Relaxed structures from a DFT study of an adlayer of CHC on Al-terminated Al3Ta(110)

They can include metastable forms and reference structures, such as a clean host or a free molecule. Learned potentials proposed many of the starting structures, and made any amorphous part.

A slab (Al66C32H16Ta18), relaxed in rev-vdW-DF2 with the first 48 atoms held:
132
Lattice="10.8783 0 0 -2.7196 12.8247 0 0 0 27.5" pbc="T T F"
Al 1.36 2.138 6
Al 4.079 2.138 6
Al 6.799 2.138 6
Al 9.518 2.138 6
Al -1.36 6.412 6
Al 1.36 6.412 6
Al 4.079 6.412 6
Al 6.799 6.412 6
Al -1.36 10.687 6
Al 1.36 10.687 6
Al 4.079 10.687 6
Al 6.799 10.687 6
Al 0 0 7.36
Ta 2.72 0 7.36
Al 5.439 0 7.36
Ta 8.159 0 7.36
Ta 0 4.275 7.36
Al 2.72 4.275 7.36
Ta 5.439 4.275 7.36
Al 8.159 4.275 7.36
Al 0 8.55 7.36
Ta 2.72 8.55 7.36
Al 5.439 8.55 7.36
Ta 8.159 8.55 7.36
Al 1.36 2.138 8.72
Al 4.079 2.138 8.72
Al 6.799 2.138 8.72
Al 9.518 2.138 8.72
Al -1.36 6.412 8.72
Al 1.36 6.412 8.72
Al 4.079 6.412 8.72
Al 6.799 6.412 8.72
Al -1.36 10.687 8.72
Al 1.36 10.687 8.72
Al 4.079 10.687 8.72
Al 6.799 10.687 8.72
Ta 0 0 10.079
Al 2.72 0 10.079
Ta 5.439 0 10.079
Al 8.159 0 10.079
Al 0 4.275 10.079
Ta 2.72 4.275 10.079
Al 5.439 4.275 10.079
Ta 8.159 4.275 10.079
Ta 0 8.55 10.079
Al 2.72 8.55 10.079
Ta 5.439 8.55 10.079
Al 8.159 8.55 10.079
Al 1.415 2.136 11.436
Al 6.831 2.106 11.391
Al 9.572 2.142 11.41
Al 4.06 2.166 11.443
Al 1.343 6.415 11.372
Al 4.195 6.487 11.393
Al -1.403 10.742 11.388
Al 6.745 10.717 11.385
Al 6.822 6.401 11.5
Al 1.36 10.624 11.561
Al 4.027 10.626 11.551
Al 9.492 6.474 11.659
Ta 2.782 0.01 12.727
Ta 5.508 4.175 12.733
Ta 7.957 8.659 12.674
Ta 5.432 12.81 12.74
Ta 0.105 4.267 12.77
Al 10.831 0.023 12.905
Al 5.426 0.08 12.915
Al 8.214 4.104 12.936
Al -0.218 8.796 12.915
Ta 2.642 8.273 13.013
Al 5.325 8.616 12.976
Al 2.932 5.092 13.06
C 9.628 5.377 13.756
Al 6.807 2.171 14.148
Al 6.853 10.765 14.1
C 1.393 0.231 14.243
Al 9.386 2.022 14.208
C -1.89 9.666 14.204
C 4.216 12.191 14.188
Al 3.967 2.176 14.251
Al 1.185 2.207 14.356
C 1.563 4.39 14.383
C 4.733 5.26 14.387
Al 7.11 6.861 14.406
C 0.795 7.919 14.393
Al 1.252 11.059 14.377
C 8.453 5.46 14.596
C 5.49 4.237 14.85
C 2.557 3.526 14.932
C 8.488 8.451 14.931
C 1.451 9.145 14.957
Al 3.604 9.739 15.032
C 3.187 11.707 14.998
C -0.336 12.292 15.026
Al 4.134 6.988 15.068
Al -1.017 7.085 15.057
Al 1.405 6.19 15.215
H 8.414 4.683 15.383
Al -1.35 10.759 15.733
H 2.912 0.086 15.77
C -0.395 2.137 15.843
H 7.8 8.701 15.757
H 3.032 3.807 15.884
H 5.876 4.022 15.852
C 7.377 2.136 16.008
H 1.76 9.023 16.026
C 7.304 11.169 15.979
H 3.083 12.209 15.979
C 4.351 1.673 16.123
C 5.84 7.106 16.143
C -0.378 6.056 16.633
C 0.53 2.261 16.654
C 2.704 6.46 16.659
C 4.296 9.609 16.843
C 6.781 6.753 16.858
C 7.738 11.58 17.058
C 7.796 2.128 17.158
C 4.42 1.423 17.319
C -0.622 9.883 17.307
H 1.298 2.309 17.405
H 7.626 6.507 17.479
C -0.262 5.426 17.678
C 3.391 6.469 17.677
C 4.641 9.748 18.007
H 8.02 11.918 18.037
H 8.188 2.099 18.155
C -0.097 9.345 18.27
H 4.546 1.174 18.355
H 4.032 6.538 18.534
H -0.122 4.877 18.589
H 4.97 9.861 19.021
H 0.382 8.853 19.094

A slab (Al66C36H18Ta18), relaxed in rev-vdW-DF2 with the first 48 atoms held:
138
Lattice="10.8783 0 0 -2.7196 12.8247 0 0 0 27.5" pbc="T T F"
Al 1.36 2.138 6
Al 4.079 2.138 6
Al 6.799 2.138 6
Al 9.518 2.138 6
Al -1.36 6.412 6
Al 1.36 6.412 6
Al 4.079 6.412 6
Al 6.799 6.412 6
Al -1.36 10.687 6
Al 1.36 10.687 6
Al 4.079 10.687 6
Al 6.799 10.687 6
Al 0 0 7.36
Ta 2.72 0 7.36
Al 5.439 0 7.36
Ta 8.159 0 7.36
Ta 0 4.275 7.36
Al 2.72 4.275 7.36
Ta 5.439 4.275 7.36
Al 8.159 4.275 7.36
Al 0 8.55 7.36
Ta 2.72 8.55 7.36
Al 5.439 8.55 7.36
Ta 8.159 8.55 7.36
Al 1.36 2.138 8.72
Al 4.079 2.138 8.72
Al 6.799 2.138 8.72
Al 9.518 2.138 8.72
Al -1.36 6.412 8.72
Al 1.36 6.412 8.72
Al 4.079 6.412 8.72
Al 6.799 6.412 8.72
Al -1.36 10.687 8.72
Al 1.36 10.687 8.72
Al 4.079 10.687 8.72
Al 6.799 10.687 8.72
Ta 0 0 10.079
Al 2.72 0 10.079
Ta 5.439 0 10.079
Al 8.159 0 10.079
Al 0 4.275 10.079
Ta 2.72 4.275 10.079
Al 5.439 4.275 10.079
Ta 8.159 4.275 10.079
Ta 0 8.55 10.079
Al 2.72 8.55 10.079
Ta 5.439 8.55 10.079
Al 8.159 8.55 10.079
Al 1.385 2.122 11.478
Al 4.109 2.142 11.479
Al 6.825 2.122 11.478
Al 9.548 2.142 11.48
Al -1.339 6.396 11.495
Al 1.381 6.425 11.502
Al 4.1 6.396 11.495
Al 6.82 6.425 11.501
Al -1.334 10.7 11.486
Al 1.389 10.68 11.474
Al 4.105 10.701 11.486
Al 6.828 10.68 11.474
Ta 2.78 0 12.748
Ta 8.219 0 12.748
Ta 0.067 4.275 12.747
Ta 5.505 4.275 12.747
Ta 2.788 8.551 12.747
Ta 8.227 8.55 12.747
Al 0.169 0.002 12.836
Al 5.608 0.003 12.836
Al 2.89 4.234 12.821
Al 8.329 4.234 12.82
Al 0.171 8.588 12.82
Al 5.61 8.588 12.82
C 1.739 4.242 14.355
C 7.178 4.242 14.354
C -0.978 8.55 14.355
C 4.46 8.549 14.355
C 1.721 12.809 14.354
C 7.16 12.808 14.354
Al 4.824 2.086 14.522
Al 10.263 2.085 14.521
Al 2.104 2.158 14.534
Al 7.544 2.157 14.533
Al 2.218 6.303 14.531
Al 7.657 6.302 14.531
Al -0.501 6.5 14.531
Al 4.939 6.5 14.532
Al -0.607 10.642 14.535
Al 4.832 10.641 14.535
Al 2.115 10.722 14.523
Al 7.554 10.721 14.523
C 0.365 4.249 14.79
C 5.805 4.249 14.79
C 3.086 8.546 14.79
C 8.526 8.547 14.79
C 0.351 12.81 14.799
C 5.791 12.809 14.799
H 0.06 4.265 15.842
H 5.5 4.264 15.842
H 2.78 8.549 15.842
H 8.22 8.549 15.842
H 0.051 12.821 15.853
H 5.49 12.82 15.853
C 0.858 1.703 16.012
C 6.298 1.703 16.012
C 3.59 2.551 16.004
C 9.029 2.551 16.003
C 3.667 6.013 16.002
C 9.106 6.012 16.002
C 0.949 6.788 16.003
C 6.389 6.787 16.003
C 0.879 10.253 16.004
C 6.318 10.252 16.004
C -1.855 11.095 16.012
C 3.584 11.094 16.013
C 3.259 2.838 17.146
C 8.698 2.839 17.145
C 0.566 1.444 17.172
C 6.005 1.444 17.171
C 3.595 5.728 17.19
C 9.035 5.729 17.19
C 0.873 7.074 17.189
C 6.312 7.073 17.189
C 0.56 9.97 17.151
C 5.999 9.968 17.151
C -2.127 11.357 17.175
C 3.314 11.358 17.176
H 2.868 3.078 18.113
H 8.307 3.079 18.112
H 0.182 9.734 18.124
H 5.62 9.73 18.123
H 0.225 1.238 18.165
H 5.662 1.238 18.164
H 3.507 5.503 18.233
H 8.948 5.503 18.233
H 0.779 7.301 18.232
H 6.219 7.299 18.232
H -2.446 11.565 18.176
H 2.998 11.566 18.177
